Relaxed structures from a DFT study of Ti(OMe)4 adsorbed on hydroxylated anatase TiO2(001), with 4.7 terminal OH per nm²

They can include metastable forms and reference structures, such as a clean host or a free molecule. Learned potentials proposed many of the starting structures, and made any amorphous part.

A slab (C4H24O82Ti37), relaxed in r2SCAN+rVV10 with the first 63 atoms held:
147
Lattice="11.3252 0 0 0 11.3252 0 0 0 36" pbc="T T F"
H 8.209 0.358 5
H 1.219 0.565 5.51
H 5.074 3.08 5.616
O 7.602 0.597 5.709
H 11.316 2.146 5.725
O 0.296 0.587 5.818
O 3.492 0.589 5.821
H 3.692 1.567 5.768
H 7.426 2.144 5.76
O 11.254 3.138 5.788
O 4.137 3.077 5.883
O 7.269 3.125 5.881
O 0.017 5.879 6.621
O 3.733 5.895 6.627
O 7.56 5.909 6.598
O 11.28 9.149 6.622
O 3.805 9.166 6.598
O 7.571 9.197 6.658
Ti 11.31 4.165 7.205
Ti 3.755 10.856 7.22
Ti 7.536 10.867 7.233
Ti 3.772 4.221 7.28
Ti 7.527 4.213 7.252
Ti 11.322 10.812 7.269
Ti -0.001 7.499 7.414
Ti 3.772 7.538 7.405
Ti 7.549 7.511 7.417
O 9.453 11.131 7.65
O 5.666 11.151 7.643
O 1.909 3.917 7.657
O 9.411 4.004 7.693
O 5.644 4.198 7.778
O 5.663 7.532 7.775
O 9.434 7.519 7.785
O 1.884 7.566 7.78
O 1.871 10.9 7.752
O 3.765 3.738 9.233
O 7.541 3.722 9.218
O 11.323 3.737 9.187
O 7.551 11.246 9.197
O 11.315 11.25 9.237
O 3.781 11.277 9.204
O 3.774 7.502 9.328
O 7.546 7.479 9.333
O 11.324 7.494 9.337
Ti 1.874 3.714 9.639
Ti 9.431 3.734 9.633
Ti 5.655 11.305 9.639
Ti 9.438 11.298 9.65
Ti 5.659 3.75 9.663
Ti 1.887 7.501 9.727
Ti 5.658 7.518 9.728
Ti 9.437 7.51 9.728
Ti 1.89 11.271 9.658
O 1.877 1.839 10.058
O 5.665 1.846 10.059
O 9.434 1.844 10.06
O 1.883 5.615 10.093
O 5.657 5.631 10.125
O 9.435 5.617 10.103
O 1.894 9.389 10.119
O 5.66 9.404 10.093
O 9.427 9.398 10.096
O 1.89 11.276 11.633
O 5.682 11.295 11.637
O 1.865 3.721 11.677
O 5.628 3.741 11.679
O 9.47 3.736 11.659
O 1.889 7.509 11.686
O 5.655 7.516 11.693
O 9.449 7.501 11.682
O 9.404 11.295 11.651
Ti 1.894 9.405 12.042
Ti 5.718 9.419 12.049
Ti 9.392 9.415 12.037
Ti 1.883 1.829 12.082
Ti 5.663 1.854 12.096
Ti 9.403 1.873 12.088
Ti 1.88 5.592 12.091
Ti 5.645 5.606 12.108
Ti 9.461 5.604 12.094
O 3.791 9.434 12.443
O 7.554 9.367 12.438
O 11.32 9.419 12.428
O 3.75 1.817 12.503
O 11.304 1.78 12.504
O 7.548 1.898 12.466
O 0.005 5.644 12.535
O 7.551 5.621 12.535
O 3.77 5.658 12.516
O 1.861 1.524 14.01
O 5.623 1.712 14.024
O 1.897 5.858 14.043
O 9.426 9.293 13.985
O 1.886 9.415 14.007
O 5.695 9.377 14.023
O 9.453 1.867 14.109
O 5.621 5.738 14.117
O 9.457 5.723 14.076
Ti 3.799 9.42 14.332
Ti 11.32 9.389 14.318
Ti 3.759 1.414 14.488
Ti 11.291 1.414 14.452
Ti 7.526 1.699 14.526
Ti 7.589 5.7 14.481
Ti 0.022 6.048 14.525
Ti 3.784 6.076 14.48
Ti 7.578 9.443 14.472
O 7.592 11.23 14.633
O 7.384 3.793 14.756
O 7.465 7.517 15.054
O 3.778 7.75 15.099
O 11.311 7.74 15.129
O 3.812 11.049 15.137
O 11.219 11.056 15.073
H 6.927 3.675 15.606
O 0.288 2.489 15.942
O 3.623 2.452 15.927
H 3.7 3.442 15.996
H 0.107 4.061 16.029
O 3.562 5.036 16.015
O 0.127 5.061 16.008
H 1.212 2.402 16.23
H 2.652 5.109 16.345
O 7.202 1.91 16.355
O 7.939 5.632 16.486
O 7.952 9.422 16.452
H 6.787 1.168 16.803
H 9.018 3.893 16.767
H 8.8 11.274 16.775
Ti 7.798 7.524 16.985
C 8.435 4.608 17.347
C 8.405 10.433 17.342
H 4.477 6.909 17.661
H 4.674 8.674 17.682
H 7.599 4.086 17.817
H 11.055 6.669 17.765
H 11.058 8.438 17.849
H 9.183 10.024 17.988
H 7.575 10.765 17.973
H 9.066 5.059 18.113
O 9.215 7.543 18.072
O 6.384 7.585 18.058
C 4.989 7.738 18.155
C 10.607 7.531 18.264
H 4.71 7.762 19.212
H 10.816 7.489 19.336

A slab (C4H24O82Ti37), relaxed in r2SCAN+rVV10 with the first 63 atoms held:
147
Lattice="11.3252 0 0 0 11.3252 0 0 0 36" pbc="T T F"
H 8.209 0.358 5
H 1.219 0.565 5.51
H 5.074 3.08 5.616
O 7.602 0.597 5.709
H 11.316 2.146 5.725
O 0.296 0.587 5.818
O 3.492 0.589 5.821
H 3.692 1.567 5.768
H 7.426 2.144 5.76
O 11.254 3.138 5.788
O 4.137 3.077 5.883
O 7.269 3.125 5.881
O 0.017 5.879 6.621
O 3.733 5.895 6.627
O 7.56 5.909 6.598
O 11.28 9.149 6.622
O 3.805 9.166 6.598
O 7.571 9.197 6.658
Ti 11.31 4.165 7.205
Ti 3.755 10.856 7.22
Ti 7.536 10.867 7.233
Ti 3.772 4.221 7.28
Ti 7.527 4.213 7.252
Ti 11.322 10.812 7.269
Ti -0.001 7.499 7.414
Ti 3.772 7.538 7.405
Ti 7.549 7.511 7.417
O 9.453 11.131 7.65
O 5.666 11.151 7.643
O 1.909 3.917 7.657
O 9.411 4.004 7.693
O 5.644 4.198 7.778
O 5.663 7.532 7.775
O 9.434 7.519 7.785
O 1.884 7.566 7.78
O 1.871 10.9 7.752
O 3.765 3.738 9.233
O 7.541 3.722 9.218
O 11.323 3.737 9.187
O 7.551 11.246 9.197
O 11.315 11.25 9.237
O 3.781 11.277 9.204
O 3.774 7.502 9.328
O 7.546 7.479 9.333
O 11.324 7.494 9.337
Ti 1.874 3.714 9.639
Ti 9.431 3.734 9.633
Ti 5.655 11.305 9.639
Ti 9.438 11.298 9.65
Ti 5.659 3.75 9.663
Ti 1.887 7.501 9.727
Ti 5.658 7.518 9.728
Ti 9.437 7.51 9.728
Ti 1.89 11.271 9.658
O 1.877 1.839 10.058
O 5.665 1.846 10.059
O 9.434 1.844 10.06
O 1.883 5.615 10.093
O 5.657 5.631 10.125
O 9.435 5.617 10.103
O 1.894 9.389 10.119
O 5.66 9.404 10.093
O 9.427 9.398 10.096
O 5.66 11.283 11.605
O 1.913 3.731 11.659
O 5.676 3.727 11.695
O 9.376 3.735 11.66
O 1.894 7.502 11.689
O 5.648 7.527 11.698
O 9.409 7.506 11.682
O 1.865 11.288 11.655
O 9.456 11.295 11.651
Ti 5.656 9.414 12.035
Ti 9.473 9.415 12.041
Ti 5.665 1.825 12.075
Ti 1.879 1.853 12.094
Ti 9.459 1.874 12.088
Ti 1.903 5.599 12.099
Ti 5.652 5.592 12.111
Ti 9.383 5.605 12.09
Ti 1.833 9.408 12.054
O 7.551 9.431 12.435
O 11.317 9.367 12.441
O 3.759 9.451 12.444
O 3.793 1.827 12.501
O 7.561 1.785 12.506
O 11.316 1.891 12.466
O 11.3 5.601 12.489
O 3.777 5.652 12.528
O 7.516 5.664 12.556
O 5.68 1.452 13.986
O 1.922 1.713 14.026
O 9.448 9.3 14.001
O 1.857 9.38 14.028
O 5.659 9.445 14.001
O 9.411 1.865 14.109
O 9.411 5.742 14.058
O 1.895 5.785 14.053
O 5.625 5.754 14.114
Ti 3.756 9.441 14.332
Ti 7.554 9.4 14.33
Ti 11.276 5.692 14.418
Ti 3.789 1.432 14.476
Ti 7.566 1.415 14.456
Ti 0.007 1.696 14.518
Ti 3.761 6.07 14.511
Ti 11.306 9.444 14.461
Ti 7.516 6.045 14.557
O 0.163 3.79 14.703
O 11.265 11.229 14.663
O 0.064 7.513 14.995
O 3.767 7.749 15.079
O 7.532 7.75 15.132
O 3.717 11.065 15.145
O 7.661 11.06 15.098
H 0.648 3.687 15.538
O 4.013 2.532 15.861
O 7.179 2.533 15.885
H 3.833 3.498 16.022
O 7.577 5.085 16.044
H 6.228 2.535 16.094
H 7.498 4.091 16.063
O 3.645 5.09 16.09
O 0.353 1.944 16.343
O 11.029 5.616 16.464
O 11.157 9.383 16.497
H 0.763 1.195 16.783
H 9.9 3.917 16.776
H 3.055 5.463 16.76
Ti 0.037 7.473 16.93
H 10.241 11.177 16.945
C 10.524 4.607 17.34
C 10.821 10.396 17.434
H 2.612 9.261 17.461
O 1.695 7.41 17.632
H 0.029 4.054 17.782
H 8.25 6.76 17.784
H 3.676 7.897 17.846
H 8.333 8.526 17.916
H 0.41 10.824 17.857
C 2.689 8.328 18.031
H 9.935 5.08 18.125
O 10.119 7.534 18.229
C 8.712 7.586 18.332
H 10.246 9.957 18.251
H 2.586 8.552 19.097
H 8.431 7.528 19.386

A slab (C4H24O82Ti37), relaxed in r2SCAN+rVV10 with the first 63 atoms held:
147
Lattice="11.3252 0 0 0 11.3252 0 0 0 36" pbc="T T F"
H 8.209 0.358 5
H 1.219 0.565 5.51
H 5.074 3.08 5.616
O 7.602 0.597 5.709
H 11.316 2.146 5.725
O 0.296 0.587 5.818
O 3.492 0.589 5.821
H 3.692 1.567 5.768
H 7.426 2.144 5.76
O 11.254 3.138 5.788
O 4.137 3.077 5.883
O 7.269 3.125 5.881
O 0.017 5.879 6.621
O 3.733 5.895 6.627
O 7.56 5.909 6.598
O 11.28 9.149 6.622
O 3.805 9.166 6.598
O 7.571 9.197 6.658
Ti 11.31 4.165 7.205
Ti 3.755 10.856 7.22
Ti 7.536 10.867 7.233
Ti 3.772 4.221 7.28
Ti 7.527 4.213 7.252
Ti 11.322 10.812 7.269
Ti -0.001 7.499 7.414
Ti 3.772 7.538 7.405
Ti 7.549 7.511 7.417
O 9.453 11.131 7.65
O 5.666 11.151 7.643
O 1.909 3.917 7.657
O 9.411 4.004 7.693
O 5.644 4.198 7.778
O 5.663 7.532 7.775
O 9.434 7.519 7.785
O 1.884 7.566 7.78
O 1.871 10.9 7.752
O 3.765 3.738 9.233
O 7.541 3.722 9.218
O 11.323 3.737 9.187
O 7.551 11.246 9.197
O 11.315 11.25 9.237
O 3.781 11.277 9.204
O 3.774 7.502 9.328
O 7.546 7.479 9.333
O 11.324 7.494 9.337
Ti 1.874 3.714 9.639
Ti 9.431 3.734 9.633
Ti 5.655 11.305 9.639
Ti 9.438 11.298 9.65
Ti 5.659 3.75 9.663
Ti 1.887 7.501 9.727
Ti 5.658 7.518 9.728
Ti 9.437 7.51 9.728
Ti 1.89 11.271 9.658
O 1.877 1.839 10.058
O 5.665 1.846 10.059
O 9.434 1.844 10.06
O 1.883 5.615 10.093
O 5.657 5.631 10.125
O 9.435 5.617 10.103
O 1.894 9.389 10.119
O 5.66 9.404 10.093
O 9.427 9.398 10.096
O 5.659 11.282 11.605
O 1.914 3.731 11.659
O 5.676 3.727 11.695
O 9.377 3.735 11.66
O 1.894 7.502 11.689
O 5.647 7.527 11.698
O 9.409 7.505 11.682
O 1.864 11.288 11.655
O 9.456 11.295 11.651
Ti 5.654 9.414 12.034
Ti 9.47 9.416 12.04
Ti 5.665 1.826 12.075
Ti 1.879 1.854 12.094
Ti 9.46 1.874 12.088
Ti 1.902 5.599 12.099
Ti 5.653 5.592 12.111
Ti 9.385 5.606 12.091
Ti 1.832 9.408 12.054
O 3.757 9.45 12.445
O 7.549 9.431 12.434
O 11.315 9.366 12.439
O 3.794 1.826 12.501
O 7.561 1.785 12.506
O 11.317 1.893 12.466
O 11.302 5.601 12.492
O 3.778 5.652 12.529
O 7.517 5.663 12.557
O 5.68 1.451 13.985
O 1.924 1.717 14.026
O 9.445 9.3 13.997
O 1.855 9.377 14.029
O 5.657 9.442 14.002
O 9.411 1.864 14.11
O 9.413 5.744 14.059
O 1.895 5.785 14.055
O 5.627 5.757 14.113
Ti 3.753 9.439 14.332
Ti 7.551 9.398 14.33
Ti 11.279 5.695 14.424
Ti 3.789 1.43 14.476
Ti 7.566 1.413 14.455
Ti 0.009 1.697 14.519
Ti 3.762 6.069 14.511
Ti 11.301 9.444 14.458
Ti 7.518 6.044 14.557
O 0.163 3.791 14.71
O 11.27 11.23 14.653
O 0.065 7.516 14.998
O 3.765 7.746 15.082
O 7.534 7.749 15.134
O 3.716 11.063 15.143
O 7.66 11.058 15.096
H 0.651 3.688 15.544
O 4.016 2.526 15.864
O 7.179 2.529 15.886
H 3.84 3.493 16.021
O 7.577 5.079 16.04
H 6.228 2.529 16.096
H 7.497 4.085 16.059
O 3.652 5.083 16.087
O 0.351 1.933 16.345
O 11.034 5.621 16.469
O 11.098 9.391 16.488
H 0.754 1.179 16.782
H 9.898 3.927 16.785
H 3.073 5.449 16.768
Ti 0 7.488 16.934
H 10.16 11.187 16.881
C 10.538 4.607 17.344
H 2.535 9.33 17.425
C 10.702 10.401 17.405
O 1.648 7.472 17.66
H 0.047 4.043 17.765
H 8.222 6.689 17.803
H 3.625 7.991 17.824
H 8.244 8.456 17.933
H 0.262 10.825 17.892
C 2.636 8.413 18.017
H 9.968 5.075 18.146
O 10.068 7.528 18.218
H 10.071 9.962 18.178
C 8.662 7.531 18.344
H 2.549 8.662 19.078
H 8.401 7.463 19.403

A slab (C4H24O82Ti37), relaxed in r2SCAN+rVV10 with the first 63 atoms held:
147
Lattice="11.3252 0 0 0 11.3252 0 0 0 36" pbc="T T F"
H 8.209 0.358 5
H 1.219 0.565 5.51
H 5.074 3.08 5.616
O 7.602 0.597 5.709
H 11.316 2.146 5.725
O 0.296 0.587 5.818
O 3.492 0.589 5.821
H 3.692 1.567 5.768
H 7.426 2.144 5.76
O 11.254 3.138 5.788
O 4.137 3.077 5.883
O 7.269 3.125 5.881
O 0.017 5.879 6.621
O 3.733 5.895 6.627
O 7.56 5.909 6.598
O 11.28 9.149 6.622
O 3.805 9.166 6.598
O 7.571 9.197 6.658
Ti 11.31 4.165 7.205
Ti 3.755 10.856 7.22
Ti 7.536 10.867 7.233
Ti 3.772 4.221 7.28
Ti 7.527 4.213 7.252
Ti 11.322 10.812 7.269
Ti -0.001 7.499 7.414
Ti 3.772 7.538 7.405
Ti 7.549 7.511 7.417
O 9.453 11.131 7.65
O 5.666 11.151 7.643
O 1.909 3.917 7.657
O 9.411 4.004 7.693
O 5.644 4.198 7.778
O 5.663 7.532 7.775
O 9.434 7.519 7.785
O 1.884 7.566 7.78
O 1.871 10.9 7.752
O 3.765 3.738 9.233
O 7.541 3.722 9.218
O 11.323 3.737 9.187
O 7.551 11.246 9.197
O 11.315 11.25 9.237
O 3.781 11.277 9.204
O 3.774 7.502 9.328
O 7.546 7.479 9.333
O 11.324 7.494 9.337
Ti 1.874 3.714 9.639
Ti 9.431 3.734 9.633
Ti 5.655 11.305 9.639
Ti 9.438 11.298 9.65
Ti 5.659 3.75 9.663
Ti 1.887 7.501 9.727
Ti 5.658 7.518 9.728
Ti 9.437 7.51 9.728
Ti 1.89 11.271 9.658
O 1.877 1.839 10.058
O 5.665 1.846 10.059
O 9.434 1.844 10.06
O 1.883 5.615 10.093
O 5.657 5.631 10.125
O 9.435 5.617 10.103
O 1.894 9.389 10.119
O 5.66 9.404 10.093
O 9.427 9.398 10.096
O 5.659 11.282 11.605
O 1.913 3.731 11.659
O 5.676 3.727 11.695
O 9.376 3.735 11.66
O 1.894 7.502 11.689
O 5.647 7.527 11.698
O 9.409 7.505 11.682
O 1.864 11.288 11.655
O 9.455 11.295 11.651
Ti 5.654 9.414 12.035
Ti 9.47 9.415 12.04
Ti 5.665 1.826 12.075
Ti 1.879 1.854 12.094
Ti 9.459 1.874 12.088
Ti 1.902 5.599 12.099
Ti 5.652 5.592 12.111
Ti 9.384 5.606 12.091
Ti 1.832 9.408 12.054
O 7.549 9.431 12.435
O 11.315 9.367 12.44
O 3.757 9.45 12.445
O 3.793 1.827 12.501
O 7.561 1.786 12.506
O 11.316 1.892 12.466
O 11.301 5.601 12.491
O 3.777 5.652 12.529
O 7.516 5.663 12.557
O 5.679 1.45 13.985
O 1.923 1.716 14.026
O 9.445 9.3 13.998
O 1.855 9.377 14.029
O 5.657 9.441 14.002
O 9.411 1.864 14.11
O 9.412 5.743 14.059
O 1.895 5.785 14.055
O 5.626 5.756 14.113
Ti 3.753 9.439 14.332
Ti 7.551 9.398 14.33
Ti 11.278 5.694 14.422
Ti 3.789 1.43 14.476
Ti 7.566 1.414 14.455
Ti 0.008 1.696 14.519
Ti 3.761 6.069 14.511
Ti 11.302 9.443 14.46
Ti 7.517 6.044 14.557
O 0.163 3.79 14.708
O 11.269 11.229 14.658
O 0.064 7.514 14.998
O 3.765 7.747 15.082
O 7.534 7.749 15.134
O 3.716 11.063 15.143
O 7.66 11.058 15.097
H 0.648 3.687 15.543
O 4.016 2.527 15.863
O 7.178 2.53 15.886
H 3.838 3.494 16.021
O 7.576 5.08 16.041
H 6.226 2.53 16.095
H 7.496 4.087 16.061
O 3.65 5.083 16.087
O 0.349 1.937 16.344
O 11.03 5.618 16.468
O 11.112 9.387 16.492
H 0.75 1.183 16.784
H 9.892 3.925 16.778
H 3.066 5.449 16.766
Ti 0.006 7.482 16.935
H 10.177 11.181 16.902
C 10.528 4.606 17.34
H 2.56 9.304 17.444
C 10.733 10.398 17.415
O 1.654 7.452 17.659
H 0.035 4.043 17.767
H 8.223 6.705 17.807
H 3.635 7.951 17.836
H 8.262 8.472 17.936
H 0.303 10.825 17.882
C 2.649 8.381 18.028
H 9.953 5.075 18.138
O 10.077 7.526 18.222
H 10.122 9.957 18.204
C 8.672 7.543 18.348
H 2.561 8.622 19.091
H 8.409 7.479 19.407
